Relaxed structures: P-3m1 La2O3(0001) on R3m InSe(0001)

1 cell of La2O3(0001) on 1 of InSe(0001), with [2-1-10] along [1-210]; the film is strained by +2.5% and +2.5% in the plane and −3.2% along its normal. The learned potential PET-MAD placed the film on the substrate, for up to three pairs of terminations. DFT then relaxed up to 6 Å on each side of the interface, with the rest of the substrate held and the rest of the film rigid, and the same atoms of each slab alone.

The strained slab of P-3m1 La2O3(0001) alone (6 La and 9 O atoms), relaxed in r2SCAN+rVV10:
15
Lattice="4.022 0 0 -2.011 3.4832 0 0 0 30.24" pbc="T T F"
O 2.009 3.481 7.261
La 2.009 1.157 7.805
O -0.001 2.319 9.252
La 2.01 3.48 10.666
O 2.01 1.157 11.283
O 2.01 3.479 13.067
La 2.01 1.157 13.685
O -0.002 2.317 15.121
La 2.01 3.479 16.556
O 2.01 1.157 17.175
O -2.01 3.48 18.936
La 2.007 1.154 19.57
O 0.002 2.325 20.996
La 2.007 3.47 22.482
O 2.009 1.152 23.048
